Relaxed structures from a DFT study of interstitial H near the interface of HfO2/SiO2 on Si0.75Ge0.25(001) strained to Si

They can include metastable forms and reference structures, such as a clean host or a free molecule. Learned potentials proposed many of the starting structures, and made any amorphous part.

A periodic cell (Ge22H5Hf33O130Si100, charge -1), relaxed in r2SCAN:
290
Lattice="10.8885 0 0 0 10.8885 0 1.0626 -0.3853 38.1647" pbc="T T T"
O 2.825 2.776 0.085
O 8.289 8.148 0.128
Si 4.034 3.87 0.228
Si 9.46 9.278 0.202
Si 1.579 1.756 0.333
Si 1.98 7.062 0.297
Si 4.047 9.396 0.274
Si 7.188 6.989 0.401
Si 7.486 1.808 0.489
Si 9.124 3.577 0.483
Ge 2.808 0.062 1.538
Si 0.223 8.142 1.496
Si 8.496 0.058 1.635
Si 5.659 2.779 1.606
Si 3.052 5.513 1.64
Ge 5.565 8.187 1.622
Ge 8.283 5.395 1.729
Ge 10.934 2.761 1.763
Si 4.272 1.382 2.932
Ge 1.534 4.22 2.991
Si 9.785 6.797 2.955
Si 1.496 9.528 2.964
Ge 6.994 9.622 2.96
Si 6.893 4.099 3.129
Si 4.313 6.816 3.107
Si 9.743 1.302 3.172
Ge 2.906 2.741 4.345
Ge 8.374 8.165 4.334
Si 5.586 0.047 4.364
Si 8.319 2.72 4.422
Si 0.175 5.514 4.425
Si 2.884 8.206 4.363
Si 0.232 -0.041 4.462
Si 5.625 5.478 4.506
Si 6.945 1.374 5.743
Si 1.535 6.86 5.746
Si 1.561 1.375 5.79
Si 4.229 4.11 5.772
Si 9.706 4.105 5.769
Si 7.014 6.84 5.81
Si 9.709 9.523 5.76
Si 4.256 9.556 5.758
Ge 8.321 0.003 7.121
Ge 5.578 2.722 7.133
Si 11.068 2.739 7.143
Ge 2.872 5.482 7.145
Si 5.626 8.2 7.15
Si 2.934 0.05 7.153
Si 8.379 5.482 7.157
Ge 11.032 8.152 7.157
Si 9.701 1.375 8.499
Si 1.51 4.109 8.536
Ge 6.964 4.131 8.52
Si 4.282 6.822 8.521
Si 6.97 9.542 8.55
Ge 1.53 9.576 8.521
Si 4.257 1.377 8.576
Si 9.686 6.807 8.59
Si 5.648 0.031 9.923
Si 10.995 0.01 9.888
Ge 8.322 2.704 9.914
Si 2.911 2.797 9.893
Si 5.591 5.472 9.924
Si 11.061 5.453 9.934
Ge 2.923 8.178 9.92
Si 8.314 8.188 9.934
Si 1.513 1.395 11.117
Si 4.272 4.121 11.347
Si 9.665 4.105 11.253
Si 1.531 6.819 11.3
Si 6.931 6.83 11.276
Si 4.322 9.553 11.266
Si 9.65 9.559 11.33
Si 6.963 1.361 11.366
Ge 2.904 0.088 12.491
Ge 11.017 2.66 12.527
Si 11.056 8.191 12.642
Si 2.939 5.547 12.687
Ge 8.29 5.457 12.651
Ge 5.611 8.184 12.739
Si 8.283 -0.002 12.769
Si 5.623 2.733 12.75
Ge 1.517 4.09 13.854
Si 1.578 9.601 13.874
Si 4.238 1.317 14.043
Si 9.721 1.33 14.046
Si 9.688 6.852 13.996
Si 6.946 4.109 14.151
Si 4.17 6.911 14.208
Ge 6.96 9.546 14.295
Si 2.611 2.517 15.184
Si 10.881 5.254 15.193
Si 0.49 0.198 15.303
Si 8.689 2.99 15.308
Si 5.818 5.775 15.446
Si 3.142 8.755 15.39
Si 4.973 10.403 15.391
Si 8.227 7.887 15.521
O 1.518 1.414 15.688
O 9.788 4.136 15.756
O 7.021 6.814 15.791
H 0.792 5.871 16.266
O 3.106 3.287 16.523
O 8.201 2.214 16.659
O 11.13 10.322 16.716
H 5.252 -0.026 16.783
O 2.306 8.612 16.818
O 5.169 5.392 16.892
O 9.017 8.222 16.877
Si 1.075 9.302 17.705
Si 2.662 3.289 18.081
O 6.561 3.556 18.107
Si 7.952 2.729 18.176
O 1.157 3.879 18.25
O 10.336 5.914 18.159
Si 5.367 4.624 18.293
H 8.153 6.646 18.276
Si 9.476 7.363 18.316
O 10.959 8.277 18.372
O 2.739 1.773 18.622
O 9.318 3.478 18.64
O 3.899 4.099 18.775
Si 10.619 4.487 18.802
O 1.847 10.185 18.854
O 7.582 1.491 19.13
O 5.907 5.565 19.494
Si 2.067 0.701 19.615
O 9.063 7.848 19.934
O 0.615 1.338 20.027
O 6.759 10.076 20.166
Si 7.621 0.552 20.429
O 10.799 4.666 20.403
O 9.208 0.261 20.688
O 2.961 0.557 20.962
Si 6.408 5.168 20.981
Si 10.49 1.058 21.228
O 7.862 4.52 21.242
Hf 6.054 8.768 21.444
Si 9.211 8.014 21.491
O 5.308 4.137 21.628
O 6.406 6.628 21.707
O 7.112 1.239 21.798
O 3.265 5.761 21.84
Hf 9.755 4.48 21.977
O 10.276 9.021 22.036
O 10.089 2.418 22.102
O 4.203 8.217 22.083
O 2.847 3.148 22.291
Si 3.896 4.358 22.345
O 9.361 6.574 22.318
O 1.585 7.743 22.314
O 7.83 8.536 22.321
O 11.249 0.333 22.475
Si 3.037 7.192 22.542
O 5.479 10.23 22.727
Hf 3.121 1.045 22.862
O 11.313 4.819 23.331
Hf 0.765 9.263 23.355
Hf 7.589 6.614 23.527
O 2.681 9.98 23.453
Hf 6.599 0.837 23.666
O 4.883 1.894 23.712
O 1.653 1.84 23.951
O 3.857 4.567 24.013
O 6.481 4.971 24.008
Hf 10.484 1.561 24.109
O 8.446 1.958 24.188
O 8.876 4.848 24.156
O 3.355 7.189 24.222
O 5.892 7.574 24.265
Hf 4.489 9.183 24.288
Hf 1.868 3.844 24.359
Hf 10.442 6.041 24.897
O 11.498 7.833 24.858
O 10.687 10.625 24.899
O 8.745 7.444 24.98
O 6.252 10.135 25.053
Hf 7.529 3.584 25.188
Hf 5.05 5.89 25.165
O 3.748 0.312 25.293
O 11.014 3.066 25.437
O 6.58 1.661 25.684
O 1.386 5.477 25.654
Hf 4.539 2.172 25.856
O 2.735 3.024 26.095
O 5.604 3.988 26.129
Hf 2.181 7.31 26.191
O 3.736 8.756 26.205
O 6.714 6.26 26.51
O 3.771 6.001 26.691
O 8.638 9.764 26.688
O 9.808 5.989 26.784
Hf 6.859 -0.245 26.903
O 1.485 0.77 27.043
Hf 8.315 7.573 26.957
Hf 10.555 10.422 26.954
O 8.011 3.741 27.088
O 1.304 9.117 27.054
Hf 3.054 10.463 27.088
O 9.948 1.446 27.214
Hf 0.96 2.709 27.326
O 4.708 0.923 27.544
O 6.513 8.829 27.727
Hf 6.521 4.904 28.064
O 9.988 7.932 28.203
O 1.961 6.897 28.255
O 7.281 1.128 28.351
O 10.405 3.903 28.378
Hf 8.893 2.486 28.548
O 2.244 3.788 28.506
O 4.906 3.692 28.667
Hf 3.4 5.461 28.673
O 8.039 6.153 28.728
Hf 9.971 5.844 28.915
O 5.236 6.398 29.023
O 10.634 10.326 29.042
O 2.79 9.699 29.062
Hf 0.846 8.501 29.151
Hf 5.603 1.876 29.356
O 0.929 1.858 29.531
Hf 5.774 8.332 29.55
O 7.304 3.448 29.575
O 5.423 10.484 29.837
O 3.737 1.501 30.074
O 11.079 6.922 30.293
O 9.28 1.865 30.45
Hf 2.363 2.959 30.371
O 7.39 8.196 30.53
O 2.909 5.109 30.562
Hf 3.625 10.36 30.699
Hf 10.902 0.477 30.753
O 9.537 4.65 30.907
O 4.425 8.467 31.072
O 0.91 9.349 31.063
O 5.853 2.491 31.409
Hf 7.928 3.225 31.557
O 1.95 0.839 31.774
O 1.055 3.675 31.826
Si 10.574 4.488 32.123
Si 7.71 8.39 32.099
O 3.498 3.366 32.247
O 7.071 4.915 32.23
Hf 11.159 7.852 32.302
O 2.389 7.202 32.429
O 9.167 7.826 32.374
O 9.882 0.081 32.45
O 7.461 9.938 32.475
Hf 2.507 5.171 32.622
Si 4.832 2.587 32.678
O 7.803 1.692 32.802
O 11.229 5.797 32.796
O 6.499 7.576 32.916
O 3.213 9.823 32.88
Si 8.406 0.232 33.085
O 4.262 1.104 33.057
O 4.72 5.929 33.104
Hf 4.052 7.937 33.122
Si 2.748 0.461 33.16
O 9.749 3.571 33.221
Si 6.369 5.923 33.242
O 5.437 3.311 34.012
O 11.192 8.713 34.095
O 1.916 0.768 34.474
O 2.432 5.174 34.589
O 8.252 0.046 34.71
O 7.178 5.821 34.658
Si 9.966 3.42 34.88
O 3.412 7.588 34.985
O 11.495 2.874 35.216
O 8.775 2.491 35.423
O 9.627 4.899 35.424
O 9.251 7.455 35.399
O 3.475 2.532 35.488
Si 5.102 2.788 35.534
Si 10.749 8.126 35.521
Si 1.943 1.953 35.588
Si 8.479 6.047 35.614
Si 2.43 6.428 35.603
Si 7.79 1.224 35.713
O 6.178 1.552 35.671
O 11.812 6.963 35.887
O 5.433 3.783 36.786
O 10.8 9.203 36.77
O 1.84 1.264 37.05
O 2.83 5.849 37.074
O 7.856 5.975 37.112
O 8.107 0.756 37.217
H 5.759 9.582 37.23
H 10.688 3.627 37.332
O 3.992 7.915 37.968

A periodic cell (Ge22H5Hf33O130Si100, charge +1), relaxed in r2SCAN:
290
Lattice="10.8885 0 0 0 10.8885 0 1.0626 -0.3853 38.1647" pbc="T T T"
O 2.831 2.787 0.106
Si 4.04 3.881 0.223
O 8.299 8.156 0.152
Si 9.469 9.288 0.2
Si 1.583 1.767 0.329
Si 1.991 7.072 0.291
Si 4.061 9.408 0.273
Si 7.197 6.995 0.401
Si 7.496 1.818 0.484
Si 9.136 3.589 0.482
Ge 2.817 0.074 1.539
Si 0.237 8.154 1.497
Si 8.508 0.07 1.637
Si 5.67 2.792 1.607
Si 3.063 5.525 1.641
Ge 5.577 8.198 1.628
Ge 8.295 5.403 1.734
Ge 0.054 2.771 1.768
Si 4.283 1.393 2.928
Ge 1.544 4.232 2.99
Si 9.799 6.808 2.953
Si 1.509 9.54 2.964
Ge 7.008 9.633 2.961
Si 6.904 4.109 3.132
Si 4.324 6.827 3.109
Si 9.753 1.313 3.177
Ge 2.918 2.754 4.348
Ge 8.392 8.177 4.338
Si 5.599 0.061 4.367
Si 8.33 2.732 4.428
Si 0.187 5.526 4.431
Si 2.898 8.221 4.367
Si 0.247 -0.029 4.467
Si 5.639 5.491 4.511
Si 6.957 1.384 5.747
Si 1.55 6.875 5.747
Si 1.577 1.388 5.794
Si 4.244 4.12 5.773
Si 9.719 4.117 5.772
Si 7.032 6.849 5.814
Si 9.727 9.535 5.765
Si 4.272 9.571 5.76
Ge 8.335 0.016 7.127
Ge 5.589 2.732 7.143
Si 11.081 2.752 7.149
Ge 2.888 5.499 7.15
Si 2.954 0.066 7.16
Si 8.394 5.49 7.169
Si 5.647 8.216 7.153
Ge 11.054 8.168 7.169
Si 9.715 1.387 8.503
Si 1.529 4.12 8.535
Ge 6.975 4.135 8.53
Si 4.304 6.837 8.518
Ge 1.555 9.596 8.531
Si 4.275 1.387 8.59
Si 9.707 6.818 8.593
Si 6.991 9.553 8.557
Si 5.673 0.039 9.939
Si 11.014 0.034 9.9
Ge 8.33 2.706 9.94
Si 2.924 2.815 9.905
Si 5.602 5.489 9.932
Si 11.082 5.464 9.944
Ge 2.957 8.199 9.933
Si 8.345 8.199 9.942
Si 1.524 1.42 11.132
Si 9.695 4.108 11.258
Si 1.577 6.813 11.294
Si 6.957 6.842 11.27
Si 4.357 9.567 11.29
Si 9.682 9.568 11.335
Si 6.984 1.346 11.403
Si 4.286 4.137 11.354
Ge 2.92 0.113 12.502
Ge 11.027 2.678 12.578
Si 11.113 8.212 12.642
Si 5.637 2.751 12.749
Ge 8.28 5.46 12.681
Si 2.961 5.564 12.723
Si 8.338 -0.012 12.811
Ge 5.662 8.186 12.766
Ge 1.507 4.134 13.895
Si 9.8 6.773 13.896
Si 1.633 9.603 13.894
Si 4.231 1.376 14.037
Si 9.751 1.325 14.096
Si 6.961 4.086 14.172
Si 4.23 6.918 14.22
Ge 7.029 9.518 14.338
Si 0.52 0.172 15.331
Si 2.585 2.536 15.263
Si 10.839 5.268 15.301
Si 8.683 2.964 15.355
Si 3.245 8.784 15.375
Si 5.02 10.48 15.363
Si 5.832 5.734 15.472
O 1.528 1.396 15.749
O 9.773 4.123 15.817
O 7.129 6.675 15.834
H 0.741 5.885 16.38
Si 7.528 8.164 16.362
O 3.05 3.314 16.598
O 8.162 2.186 16.687
O 11.18 10.244 16.734
H 5.295 0.032 16.76
O 2.465 8.659 16.838
O 5.12 5.414 16.9
O 8.91 8.056 17.203
H 6.488 8.667 17.294
Si 1.269 9.364 17.715
O 6.471 3.544 18.063
Si 7.853 2.706 18.198
Si 2.589 3.378 18.157
O 1.064 3.972 18.249
O 10.041 5.894 18.207
Si 5.318 4.65 18.312
Si 9.802 7.478 18.441
O 11.227 8.239 18.408
O 9.228 3.453 18.669
O 2.685 1.893 18.755
O 3.826 4.218 18.812
Si 10.503 4.471 18.859
O 1.96 10.269 18.857
O 7.442 1.484 19.142
O 5.96 5.578 19.468
Si 2.07 0.757 19.716
O 9.011 7.716 19.852
O 0.569 1.281 20.072
O 6.678 10.054 20.164
Si 7.536 0.533 20.44
O 10.736 4.708 20.422
O 9.136 0.256 20.607
Si 6.396 5.188 20.991
O 2.939 0.565 21.053
Si 10.393 1.029 21.241
O 7.839 4.523 21.242
Si 9.199 7.986 21.448
Hf 6 8.796 21.512
O 5.285 4.157 21.605
O 6.399 6.66 21.689
O 7.081 1.2 21.827
O 3.248 5.748 21.838
O 10.37 8.955 21.775
Hf 9.711 4.451 22.035
O 4.147 8.218 22.039
O 10.026 2.41 22.084
O 2.859 3.129 22.337
O 9.327 6.573 22.287
O 1.549 7.691 22.327
O 7.86 8.571 22.263
Si 3.889 4.358 22.367
O 11.051 0.276 22.517
Si 3.013 7.178 22.544
O 5.383 10.277 22.76
Hf 3.155 1.027 22.973
O 11.294 4.806 23.328
Hf 0.7 9.228 23.312
Hf 7.579 6.635 23.533
O 2.59 9.946 23.465
Hf 6.581 0.842 23.722
O 4.907 1.954 23.765
O 1.594 1.806 23.912
O 3.839 4.593 24.024
O 6.468 5.002 23.992
Hf 10.437 1.529 24.145
O 8.859 4.852 24.134
O 8.409 1.972 24.186
O 3.348 7.203 24.219
O 5.875 7.614 24.215
Hf 4.434 9.192 24.316
Hf 1.848 3.82 24.355
O 11.465 7.818 24.84
Hf 10.431 6.024 24.917
O 10.638 10.589 24.912
O 8.735 7.448 24.975
O 6.22 10.139 25.071
O 3.716 0.328 25.233
Hf 7.499 3.596 25.192
Hf 5.035 5.915 25.16
O 11 3.065 25.436
O 1.381 5.471 25.647
O 6.581 1.662 25.727
Hf 4.541 2.191 25.904
O 2.717 3.002 26.078
O 5.584 4.003 26.103
Hf 2.155 7.308 26.191
O 3.714 8.764 26.212
O 6.7 6.261 26.492
O 3.759 6.015 26.684
O 8.6 9.76 26.702
O 9.791 5.983 26.79
Hf 6.816 -0.257 26.939
O 1.451 0.766 27.023
Hf 8.295 7.578 26.968
O 1.277 9.11 27.046
Hf 10.518 10.41 26.969
O 7.993 3.747 27.082
Hf 3.014 10.466 27.084
O 9.919 1.443 27.203
Hf 0.935 2.705 27.335
O 4.687 0.878 27.53
O 6.493 8.8 27.732
Hf 6.506 4.906 28.065
O 1.942 6.892 28.248
O 9.97 7.935 28.199
O 7.263 1.12 28.369
O 10.386 3.901 28.379
O 2.237 3.778 28.495
Hf 8.873 2.483 28.552
O 4.9 3.654 28.621
Hf 3.375 5.459 28.668
O 8.018 6.162 28.722
Hf 9.951 5.842 28.928
O 5.22 6.374 29.022
O 2.764 9.71 29.042
O 10.614 10.324 29.049
Hf 0.83 8.501 29.153
Hf 5.593 1.87 29.375
O 0.917 1.855 29.52
O 7.292 3.458 29.575
Hf 5.76 8.314 29.562
O 5.404 10.468 29.829
O 3.725 1.495 30.071
O 11.064 6.926 30.291
O 9.27 1.871 30.449
Hf 2.349 2.955 30.373
O 7.378 8.192 30.539
O 2.9 5.1 30.554
Hf 3.603 10.35 30.691
Hf 10.892 0.479 30.759
O 9.527 4.658 30.906
O 4.395 8.456 31.061
O 0.911 9.351 31.061
O 5.843 2.494 31.409
Hf 7.92 3.232 31.564
O 1.94 0.848 31.773
O 1.044 3.678 31.822
Si 10.566 4.495 32.123
Si 7.7 8.394 32.108
O 3.489 3.367 32.245
O 7.062 4.919 32.237
Hf 11.152 7.856 32.306
O 2.38 7.202 32.431
O 9.16 7.833 32.382
O 9.871 0.082 32.45
O 7.449 9.942 32.479
Hf 2.502 5.174 32.624
Si 4.823 2.59 32.68
O 7.795 1.697 32.805
O 11.221 5.802 32.796
O 6.486 7.581 32.922
O 3.205 9.828 32.872
Si 8.396 0.235 33.087
O 4.255 1.108 33.063
O 4.71 5.931 33.108
Hf 4.043 7.94 33.125
Si 2.741 0.466 33.159
O 9.741 3.577 33.221
Si 6.359 5.928 33.249
O 5.431 3.315 34.012
O 11.193 8.713 34.1
O 1.914 0.773 34.477
O 2.42 5.176 34.591
O 8.248 0.051 34.714
O 7.171 5.829 34.665
Si 9.961 3.426 34.878
O 3.404 7.593 34.988
O 11.489 2.879 35.221
O 8.774 2.498 35.431
O 9.624 4.904 35.428
O 9.248 7.462 35.411
O 3.473 2.54 35.499
Si 5.099 2.793 35.533
Si 10.748 8.129 35.524
Si 1.94 1.961 35.586
Si 8.476 6.052 35.613
Si 2.424 6.432 35.603
Si 7.788 1.23 35.713
O 6.176 1.56 35.681
O 11.809 6.969 35.906
O 5.432 3.792 36.788
O 10.801 9.211 36.774
O 1.84 1.275 37.056
O 2.836 5.857 37.077
O 7.861 5.981 37.12
O 8.106 0.763 37.223
H 5.778 9.597 37.235
H 10.711 3.65 37.34
O 4.008 7.924 37.976

A periodic cell (Ge22H5Hf33O130Si100, charge +1), relaxed in r2SCAN:
290
Lattice="10.8885 0 0 0 10.8885 0 1.0626 -0.3853 38.1647" pbc="T T T"
O 2.811 2.787 0.102
O 8.276 8.158 0.145
Si 4.022 3.878 0.221
Si 9.448 9.286 0.196
Si 1.565 1.765 0.325
Si 1.965 7.067 0.289
Si 4.03 9.406 0.26
Si 7.176 6.994 0.393
Si 7.476 1.818 0.48
Si 9.112 3.589 0.476
Ge 2.793 0.07 1.532
Si 0.21 8.149 1.494
Si 8.486 0.069 1.628
Si 5.648 2.788 1.602
Si 3.042 5.522 1.634
Ge 5.548 8.196 1.608
Ge 8.269 5.402 1.728
Ge 10.919 2.768 1.757
Si 4.258 1.39 2.92
Si 9.77 6.805 2.948
Ge 6.976 9.632 2.941
Ge 1.519 4.23 2.977
Si 1.482 9.538 2.956
Si 6.879 4.108 3.126
Si 4.299 6.829 3.097
Si 9.729 1.312 3.166
Ge 2.89 2.75 4.335
Ge 8.352 8.177 4.32
Si 5.572 0.054 4.352
Si 8.306 2.729 4.416
Si 0.162 5.519 4.417
Si 2.869 8.216 4.356
Si 0.218 -0.03 4.455
Si 5.608 5.493 4.499
Si 6.93 1.38 5.73
Si 1.52 6.866 5.734
Si 9.686 9.535 5.743
Si 4.243 9.567 5.746
Si 1.544 1.389 5.781
Si 4.209 4.123 5.757
Si 9.696 4.112 5.76
Si 6.994 6.855 5.803
Ge 8.307 0.017 7.115
Si 2.92 0.06 7.138
Ge 5.562 2.732 7.115
Si 11.056 2.75 7.145
Ge 2.853 5.488 7.139
Si 8.364 5.491 7.138
Si 5.606 8.215 7.15
Ge 11.003 8.155 7.135
Si 9.687 1.386 8.498
Si 1.494 4.123 8.54
Ge 6.951 4.137 8.494
Si 4.26 6.829 8.514
Ge 1.499 9.587 8.482
Si 6.957 9.559 8.543
Si 4.236 1.397 8.557
Si 9.666 6.81 8.573
Si 10.992 0.014 9.877
Si 5.635 0.061 9.911
Ge 8.31 2.725 9.916
Si 2.899 2.808 9.895
Si 5.587 5.472 9.904
Si 11.028 5.461 9.935
Ge 2.864 8.176 9.894
Si 8.301 8.194 9.919
Si 1.488 1.411 11.111
Si 4.248 9.593 11.188
Si 4.275 4.135 11.335
Si 9.641 4.126 11.275
Si 1.473 6.834 11.308
Si 6.928 6.826 11.251
Si 9.65 9.55 11.308
Si 6.927 1.407 11.366
Ge 2.889 0.116 12.491
Ge 10.987 2.651 12.544
Si 2.905 5.546 12.648
Ge 5.506 8.155 12.63
Si 8.312 0.02 12.716
Ge 8.275 5.487 12.699
Si 11.031 8.215 12.699
Si 5.634 2.8 12.795
Ge 1.555 4.052 13.83
Si 1.578 9.634 13.888
Si 4.242 1.342 14.029
Ge 6.745 9.651 14.014
Si 9.696 1.309 14.07
Si 9.687 6.847 14.078
Si 6.951 4.179 14.233
Si 4.1 6.926 14.153
Si 10.928 5.17 15.198
Si 0.483 0.197 15.332
Si 2.606 2.504 15.25
Si 8.681 2.958 15.344
Si 5.76 5.914 15.436
Si 3.167 8.779 15.361
Si 4.975 10.42 15.399
O 1.502 1.413 15.748
O 9.905 3.989 15.741
O 6.779 7.218 15.66
Si 8.367 7.015 16.03
H 0.759 5.804 16.323
H 8.388 5.606 16.485
O 3.09 3.301 16.569
O 8.193 2.188 16.694
O 11.15 10.27 16.738
H 5.358 -0.015 16.762
O 2.406 8.653 16.831
O 5.209 5.539 16.917
O 8.877 7.915 17.286
Si 1.25 9.407 17.724
O 6.538 3.604 18.029
Si 2.666 3.381 18.14
Si 7.902 2.738 18.198
O 1.141 3.955 18.264
Si 5.389 4.709 18.293
O 10.206 5.91 18.296
Si 9.847 7.466 18.526
O 11.209 8.326 18.478
O 9.288 3.479 18.647
O 2.78 1.911 18.767
O 3.897 4.25 18.76
O 1.991 10.318 18.826
Si 10.593 4.448 18.892
O 7.469 1.546 19.173
O 6.01 5.605 19.483
Si 2.126 0.785 19.717
O 9.03 7.692 19.916
O 0.633 1.327 20.082
O 6.736 10.074 20.172
Si 7.589 0.557 20.445
O 10.802 4.636 20.464
O 9.195 0.286 20.585
Si 6.433 5.198 21.003
O 2.988 0.56 21.052
Si 10.45 1.046 21.241
O 7.876 4.53 21.248
Si 9.222 7.986 21.502
Hf 6.04 8.807 21.508
O 5.316 4.167 21.605
O 6.438 6.665 21.711
O 7.142 1.2 21.847
O 3.275 5.75 21.84
O 10.383 8.97 21.81
O 4.191 8.215 22.046
O 10.056 2.406 22.108
Hf 9.739 4.447 22.059
O 2.891 3.127 22.331
O 9.365 6.573 22.335
O 1.586 7.707 22.316
O 7.881 8.575 22.302
Si 3.917 4.359 22.367
O 11.113 0.285 22.509
Si 3.046 7.183 22.543
O 5.424 10.275 22.762
Hf 3.186 1.031 22.974
O 11.321 4.809 23.344
Hf 0.74 9.234 23.321
O 2.632 9.949 23.467
Hf 7.597 6.632 23.562
Hf 6.615 0.839 23.732
O 4.938 1.949 23.768
O 1.63 1.812 23.923
O 3.864 4.59 24.025
O 6.491 4.993 24.002
Hf 10.47 1.529 24.148
O 8.441 1.969 24.206
O 8.883 4.845 24.157
O 3.372 7.202 24.22
O 5.898 7.606 24.243
Hf 4.467 9.189 24.32
Hf 1.876 3.823 24.367
O 11.496 7.818 24.839
Hf 10.453 6.028 24.926
O 10.666 10.586 24.909
O 8.76 7.45 24.994
O 6.247 10.136 25.078
O 3.742 0.329 25.241
Hf 7.523 3.591 25.206
Hf 5.055 5.906 25.169
O 11.026 3.061 25.441
O 6.604 1.657 25.738
O 1.403 5.47 25.659
Hf 4.563 2.186 25.91
O 2.743 3.005 26.088
O 5.606 3.998 26.113
Hf 2.179 7.308 26.196
O 3.735 8.765 26.214
O 6.725 6.252 26.499
O 3.78 6.013 26.691
O 8.621 9.759 26.71
O 9.815 5.981 26.8
Hf 6.838 -0.26 26.948
O 1.472 0.765 27.023
Hf 8.315 7.576 26.982
O 1.296 9.107 27.049
Hf 10.539 10.41 26.97
O 8.014 3.744 27.095
Hf 3.035 10.465 27.088
O 9.938 1.441 27.207
Hf 0.953 2.703 27.341
O 4.707 0.877 27.538
O 6.511 8.796 27.737
Hf 6.525 4.902 28.075
O 9.987 7.932 28.21
O 1.965 6.894 28.254
O 7.282 1.115 28.379
O 10.405 3.896 28.386
O 2.253 3.776 28.501
Hf 8.892 2.478 28.559
O 4.916 3.654 28.629
Hf 3.393 5.454 28.674
O 8.037 6.158 28.731
Hf 9.969 5.835 28.934
O 5.238 6.371 29.027
O 2.78 9.71 29.046
O 10.632 10.322 29.049
Hf 0.847 8.497 29.157
Hf 5.608 1.867 29.38
O 0.93 1.849 29.52
O 7.307 3.45 29.58
Hf 5.77 8.312 29.565
O 5.419 10.466 29.836
O 3.738 1.493 30.074
O 11.084 6.919 30.295
Hf 2.36 2.95 30.377
O 9.287 1.868 30.457
O 7.388 8.186 30.539
O 2.913 5.098 30.558
Hf 3.618 10.35 30.695
Hf 10.904 0.474 30.762
O 9.536 4.657 30.906
O 4.404 8.453 31.064
O 0.92 9.348 31.064
O 5.852 2.491 31.413
Hf 7.93 3.228 31.568
O 1.95 0.844 31.772
O 1.051 3.675 31.822
Si 10.573 4.492 32.123
Si 7.708 8.386 32.108
O 3.494 3.362 32.247
O 7.066 4.915 32.233
Hf 11.159 7.852 32.308
O 2.385 7.199 32.433
O 9.166 7.822 32.382
O 9.879 0.074 32.451
O 7.457 9.934 32.479
Hf 2.508 5.17 32.625
Si 4.829 2.587 32.681
O 7.801 1.689 32.805
O 11.227 5.798 32.8
O 6.49 7.575 32.92
O 3.212 9.824 32.875
Si 8.403 0.228 33.087
O 4.261 1.104 33.064
O 4.712 5.926 33.105
Hf 4.048 7.937 33.127
Si 2.748 0.462 33.16
O 9.741 3.573 33.217
Si 6.361 5.922 33.244
O 5.432 3.315 34.013
O 11.192 8.713 34.099
O 1.913 0.769 34.472
O 2.421 5.17 34.591
O 8.249 0.045 34.713
O 7.169 5.82 34.661
Si 9.958 3.422 34.875
O 3.405 7.585 34.989
O 11.486 2.876 35.216
O 8.769 2.495 35.426
O 9.622 4.9 35.424
O 9.244 7.457 35.406
O 3.469 2.534 35.495
Si 5.095 2.789 35.531
Si 10.744 8.126 35.521
Si 1.935 1.957 35.581
Si 8.473 6.047 35.608
Si 2.421 6.426 35.601
Si 7.783 1.226 35.707
O 6.171 1.556 35.675
O 11.806 6.966 35.9
O 5.424 3.786 36.787
O 10.79 9.206 36.772
O 1.828 1.27 37.049
O 2.821 5.846 37.076
O 7.853 5.974 37.112
O 8.095 0.76 37.218
H 5.741 9.596 37.218
H 10.688 3.649 37.333
O 3.97 7.927 37.97
